Relaxed structures from a DFT study of the etch step (*N)2SiF2 + H2O(g) → (*N)SiF2(OH) + *NH (H2O breaking the Si-N back bond; once the site has reacted with 1 HF) on amorphous Si3N4 with 4.3 NH2 and 4.3 NH per nm²

They can include metastable forms, forms that only their symmetry keeps from distorting, and reference structures, such as a clean host or a free molecule. Many lattices were held, and may come from another functional. Learned potentials proposed many of the starting structures, and made any amorphous part.

A slab (2 F, 29 H, 45 N, 1 O and 31 Si atoms), relaxed in r2SCAN+rVV10 with the first 39 atoms held:
108
Lattice="10.7284 0 0 0.5929 10.8538 0 0 0 22.5" pbc="T T F"
H 2.188 4.547 6
H 5.754 2.33 6.18
H 10.494 4.261 6.169
H 3.997 7.335 6.398
H 6.981 8.052 6.418
H 3.483 2.948 6.589
H 6.258 10.457 6.727
H 5.228 4.859 6.786
Si 1.007 4.577 6.898
H 1.956 8.568 7.009
H 10.335 1.802 7.179
N 3.734 6.919 7.282
Si 5.192 1.868 7.478
N 3.711 2.662 7.536
N 8.811 6.255 7.483
H 2.967 10.382 7.474
N 5.474 0.144 7.553
H 8.732 0.884 7.606
H 11.187 8.916 7.608
N 0.959 6.191 7.706
Si 7.428 7.49 7.714
N 8.138 0.096 7.828
Si 4.791 5.75 7.882
Si 2.231 7.385 7.867
N 10.335 8.554 8.019
N 1.193 3.546 8.275
Si 10.277 6.88 8.401
N 3.258 10.443 8.433
Si 10.619 2.415 8.501
N 6.178 6.616 8.522
Si 6.697 0.455 8.707
N 6.376 2.136 8.839
Si 2.889 3.427 8.774
Si 9.291 9.658 8.783
Si 8.696 4.95 8.914
N 7.897 8.588 8.904
N 9.094 3.269 8.985
N 3.942 4.813 9.137
N 2.371 7.853 9.543
N 0.521 1.113 9.545
Si 2.245 0.791 9.625
Si 3.487 9.259 9.627
Si 7.495 3.023 9.844
N 9.809 5.966 9.783
N 7.278 4.734 9.9
N 4.979 8.62 9.998
Si 6.642 8.91 10.043
N 2.976 2.296 10.075
Si 6.437 6.196 10.214
N 7.102 10.525 10.345
N 9.643 10.494 10.325
Si 3.922 5.106 10.816
N 3.41 10.553 10.809
Si 10.528 0.233 10.893
H 0.373 3.685 11.141
N 2.29 5.431 11.12
Si 1.942 7.118 11.073
N 7.058 7.58 11.091
N 5.038 6.269 11.25
Si 10.048 5.723 11.448
N 7.738 2.41 11.459
Si 8.418 10.316 11.521
N 4.565 3.799 11.64
Si 4.7 7.925 11.609
N 0.954 9.658 11.643
Si 3.608 2.45 11.694
N 10.324 4.036 11.694
N 11.107 7.042 11.763
H 1.939 5.067 12.001
N 3.037 7.978 12.136
N 4.724 1.242 12.22
N 10.513 1.352 12.238
Si 9.369 2.708 12.272
Si 4.371 10.674 12.261
N 8.952 8.848 12.4
Si 6.418 1.735 12.547
H 5.077 4.03 12.486
N 8.77 6.026 12.548
Si 10.625 8.543 12.451
Si 7.918 7.486 12.55
N 5.274 9.255 12.575
N 7.378 0.365 12.91
N 2.322 2.609 12.912
Si 2.139 9.299 12.86
H 8.509 5.277 13.18
Si 1.236 1.271 13.284
N 2.944 10.748 13.332
H 5.764 9.094 13.452
H 7.87 10.65 13.739
N 6.167 2.837 13.831
N 9.025 3.182 13.905
N 0.864 8.741 13.904
F 3.426 4.878 13.987
N 6.986 7.58 14.016
H 6.278 6.864 14.146
H 6.91 3.43 14.168
Si 2.542 3.592 14.286
H 9.809 3.65 14.346
H 8.615 2.496 14.526
H 5.416 2.7 14.495
H 0.991 7.978 14.557
F 1.141 4.229 14.718
H 7.554 7.614 14.855
N 0.804 1.402 14.957
H 10.655 1.847 15.187
H 0.836 0.488 15.397
O 3.297 2.921 15.559
H 2.807 2.139 15.852

A slab (2 F, 29 H, 45 N, 1 O and 31 Si atoms), relaxed in r2SCAN+rVV10 with the first 39 atoms held:
108
Lattice="10.7284 0 0 0.5929 10.8538 0 0 0 22.5" pbc="T T F"
H 2.188 4.547 6
H 5.754 2.33 6.18
H 10.494 4.261 6.169
H 3.997 7.335 6.398
H 6.981 8.052 6.418
H 3.483 2.948 6.589
H 6.258 10.457 6.727
H 5.228 4.859 6.786
Si 1.007 4.577 6.898
H 1.956 8.568 7.009
H 10.335 1.802 7.179
N 3.734 6.919 7.282
Si 5.192 1.868 7.478
N 3.711 2.662 7.536
N 8.811 6.255 7.483
H 2.967 10.382 7.474
N 5.474 0.144 7.553
H 8.732 0.884 7.606
H 11.187 8.916 7.608
N 0.959 6.191 7.706
Si 7.428 7.49 7.714
N 8.138 0.096 7.828
Si 4.791 5.75 7.882
Si 2.231 7.385 7.867
N 10.335 8.554 8.019
N 1.193 3.546 8.275
Si 10.277 6.88 8.401
N 3.258 10.443 8.433
Si 10.619 2.415 8.501
N 6.178 6.616 8.522
Si 6.697 0.455 8.707
N 6.376 2.136 8.839
Si 2.889 3.427 8.774
Si 9.291 9.658 8.783
Si 8.696 4.95 8.914
N 7.897 8.588 8.904
N 9.094 3.269 8.985
N 3.942 4.813 9.137
N 2.371 7.853 9.543
N 0.52 1.114 9.545
Si 2.244 0.792 9.627
Si 3.489 9.26 9.626
Si 7.493 3.024 9.842
N 9.815 5.953 9.781
N 7.279 4.735 9.899
N 4.98 8.618 10
Si 6.642 8.909 10.045
N 2.972 2.3 10.081
Si 6.439 6.199 10.216
N 7.104 10.525 10.343
N 9.645 10.494 10.325
Si 3.926 5.109 10.815
N 3.411 10.552 10.806
Si 10.529 0.237 10.897
N 2.296 5.442 11.132
Si 1.941 7.131 11.072
N 7.069 7.578 11.087
H 0.393 3.701 11.217
N 5.042 6.27 11.253
Si 10.038 5.742 11.446
N 7.737 2.414 11.457
Si 8.419 10.314 11.519
N 4.574 3.797 11.629
Si 4.694 7.926 11.612
N 0.957 9.663 11.649
Si 3.614 2.449 11.701
N 11.101 7.053 11.75
N 10.346 4.056 11.775
H 1.988 5.148 12.054
N 3.034 7.983 12.14
N 4.73 1.235 12.206
N 10.516 1.36 12.239
Si 9.349 2.698 12.294
Si 4.371 10.67 12.258
N 8.95 8.851 12.404
Si 6.412 1.731 12.539
H 5.066 4.042 12.48
N 8.758 6.026 12.544
Si 10.624 8.55 12.455
Si 7.914 7.491 12.556
N 5.282 9.254 12.57
N 7.379 0.368 12.906
N 2.356 2.592 12.946
Si 2.136 9.305 12.876
H 8.55 5.292 13.214
Si 1.238 1.273 13.303
N 2.953 10.751 13.331
H 0.451 4.489 13.448
H 5.744 9.087 13.46
H 7.857 10.649 13.731
N 6.153 2.814 13.836
N 8.961 3.142 13.92
N 0.858 8.737 13.904
F 3.579 4.803 14.013
N 6.986 7.583 14.022
H 6.839 3.473 14.168
Si 2.377 3.767 14.182
O 1.02 4.641 14.24
H 6.291 6.856 14.165
H 8.428 2.449 14.433
H 5.343 2.726 14.43
H 9.797 3.336 14.467
H 0.975 7.984 14.57
N 0.598 1.506 14.874
H 7.554 7.643 14.86
H 10.414 1.094 15.015
H 1.205 1.271 15.648
F 2.72 3.162 15.612

A slab (2 F, 29 H, 45 N, 1 O and 31 Si atoms), relaxed in r2SCAN+rVV10 with the first 39 atoms held:
108
Lattice="10.7284 0 0 0.5929 10.8538 0 0 0 22.5" pbc="T T F"
H 2.188 4.547 6
H 5.754 2.33 6.18
H 10.494 4.261 6.169
H 3.997 7.335 6.398
H 6.981 8.052 6.418
H 3.483 2.948 6.589
H 6.258 10.457 6.727
H 5.228 4.859 6.786
Si 1.007 4.577 6.898
H 1.956 8.568 7.009
H 10.335 1.802 7.179
N 3.734 6.919 7.282
Si 5.192 1.868 7.478
N 3.711 2.662 7.536
N 8.811 6.255 7.483
H 2.967 10.382 7.474
N 5.474 0.144 7.553
H 8.732 0.884 7.606
H 11.187 8.916 7.608
N 0.959 6.191 7.706
Si 7.428 7.49 7.714
N 8.138 0.096 7.828
Si 4.791 5.75 7.882
Si 2.231 7.385 7.867
N 10.335 8.554 8.019
N 1.193 3.546 8.275
Si 10.277 6.88 8.401
N 3.258 10.443 8.433
Si 10.619 2.415 8.501
N 6.178 6.616 8.522
Si 6.697 0.455 8.707
N 6.376 2.136 8.839
Si 2.889 3.427 8.774
Si 9.291 9.658 8.783
Si 8.696 4.95 8.914
N 7.897 8.588 8.904
N 9.094 3.269 8.985
N 3.942 4.813 9.137
N 2.371 7.853 9.543
N 0.521 1.116 9.549
Si 2.244 0.791 9.629
Si 3.489 9.259 9.622
Si 7.493 3.024 9.846
N 9.806 5.97 9.784
N 7.277 4.735 9.899
N 4.978 8.619 9.997
Si 6.642 8.91 10.044
N 2.972 2.3 10.083
Si 6.434 6.196 10.216
N 7.101 10.525 10.344
N 9.643 10.498 10.326
Si 3.924 5.1 10.81
N 3.413 10.546 10.807
Si 10.528 0.238 10.901
H 0.31 3.678 11.056
N 2.297 5.443 11.116
Si 1.933 7.125 11.076
N 7.051 7.58 11.096
N 5.027 6.272 11.248
Si 10.033 5.727 11.45
N 7.735 2.409 11.458
Si 8.417 10.319 11.519
N 4.585 3.796 11.625
Si 4.7 7.93 11.609
N 0.959 9.653 11.633
Si 3.612 2.459 11.705
N 10.319 4.038 11.678
N 11.101 7.039 11.769
H 1.811 4.947 11.854
N 4.724 1.244 12.219
N 10.515 1.359 12.246
N 3.033 7.965 12.164
Si 9.362 2.715 12.278
Si 4.37 10.68 12.26
Si 10.623 8.547 12.45
N 8.949 8.849 12.395
Si 6.416 1.738 12.544
H 5.05 4.052 12.491
N 8.754 6.02 12.546
Si 7.916 7.487 12.555
N 5.27 9.259 12.575
N 7.372 0.365 12.908
N 2.339 2.646 12.935
Si 2.133 9.323 12.87
H 8.553 5.287 13.22
Si 1.235 1.307 13.306
N 2.945 10.775 13.322
H 3.173 5.827 13.521
H 5.755 9.092 13.453
H 7.856 10.649 13.736
N 6.166 2.83 13.835
N 9.002 3.2 13.898
N 0.851 8.767 13.9
O 3.467 5.048 14.014
N 6.99 7.592 14.023
H 6.879 3.466 14.16
Si 2.461 3.786 14.202
H 6.319 6.847 14.189
H 9.85 3.489 14.379
H 8.534 2.509 14.472
H 5.396 2.712 14.475
F 1.046 4.422 14.559
H 0.951 8.06 14.616
N 0.648 1.524 14.899
H 7.561 7.686 14.856
H 10.432 1.206 15.061
F 3.034 3.087 15.511
H 1.254 1.192 15.637

A slab (2 F, 29 H, 45 N, 1 O and 31 Si atoms), relaxed in r2SCAN+rVV10 with the first 39 atoms held:
108
Lattice="10.7284 0 0 0.5929 10.8538 0 0 0 22.5" pbc="T T F"
H 2.188 4.547 6
H 5.754 2.33 6.18
H 10.494 4.26 6.169
H 3.997 7.335 6.398
H 6.981 8.052 6.418
H 3.483 2.948 6.589
H 6.258 10.457 6.727
H 5.228 4.858 6.786
Si 1.007 4.578 6.898
H 1.956 8.568 7.009
H 10.335 1.802 7.178
N 3.734 6.919 7.282
Si 5.192 1.868 7.478
N 3.711 2.662 7.536
N 8.811 6.255 7.483
H 2.967 10.382 7.474
N 5.474 0.144 7.553
H 8.732 0.884 7.606
H 11.187 8.916 7.608
N 0.959 6.191 7.706
Si 7.428 7.49 7.714
N 8.138 0.096 7.828
Si 4.791 5.75 7.882
Si 2.231 7.385 7.867
N 10.335 8.554 8.019
N 1.193 3.546 8.276
Si 10.277 6.88 8.401
N 3.258 10.443 8.433
Si 10.619 2.415 8.501
N 6.178 6.616 8.522
Si 6.696 0.455 8.708
N 6.376 2.136 8.84
Si 2.89 3.427 8.774
Si 9.291 9.658 8.783
Si 8.696 4.95 8.914
N 7.897 8.588 8.904
N 9.094 3.269 8.985
N 3.942 4.813 9.137
N 2.371 7.853 9.543
N 0.519 1.11 9.543
Si 2.245 0.793 9.627
Si 3.488 9.259 9.626
Si 7.5 3.021 9.838
N 9.807 5.967 9.781
N 7.276 4.73 9.898
N 4.979 8.619 9.997
Si 6.642 8.908 10.043
N 2.964 2.305 10.092
Si 6.436 6.193 10.213
N 7.1 10.525 10.346
N 9.641 10.488 10.325
Si 3.904 5.114 10.816
N 3.415 10.555 10.808
Si 10.526 0.227 10.888
H 0.377 3.692 11.12
N 2.268 5.435 11.091
Si 1.936 7.122 11.068
N 7.059 7.576 11.09
N 5.036 6.266 11.244
N 7.747 2.4 11.445
Si 10.049 5.725 11.445
Si 8.416 10.316 11.521
Si 4.701 7.922 11.606
N 0.957 9.658 11.645
Si 3.579 2.449 11.727
N 4.492 3.824 11.701
N 10.334 4.038 11.686
N 11.102 7.047 11.759
H 1.937 5.086 11.985
N 3.038 7.973 12.133
N 4.721 1.252 12.229
N 10.502 1.345 12.232
Si 9.373 2.714 12.263
Si 4.376 10.674 12.259
N 8.948 8.85 12.403
Si 6.423 1.741 12.535
H 5.086 4.029 12.499
N 8.765 6.021 12.54
Si 7.919 7.483 12.549
Si 10.623 8.545 12.451
N 5.281 9.254 12.569
N 7.374 0.368 12.912
Si 2.142 9.289 12.863
N 2.297 2.581 12.973
H 8.538 5.282 13.197
Si 1.21 1.233 13.287
N 2.951 10.737 13.33
H 5.752 9.086 13.454
H 7.828 10.64 13.727
N 6.209 2.888 13.781
N 9.039 3.206 13.889
F 3.048 5.066 13.926
N 0.861 8.737 13.903
N 6.992 7.58 14.018
H 6.982 3.463 14.084
H 6.303 6.849 14.167
Si 2.512 3.624 14.308
H 9.851 3.64 14.319
H 8.634 2.532 14.525
H 5.478 2.778 14.467
H 0.981 7.979 14.563
H 10.326 0.983 14.938
N 0.568 1.276 14.915
H 7.564 7.644 14.853
O 1.179 3.859 15.184
F 3.655 3.04 15.268
H 0.787 2.956 15.356
H 1.091 0.656 15.525
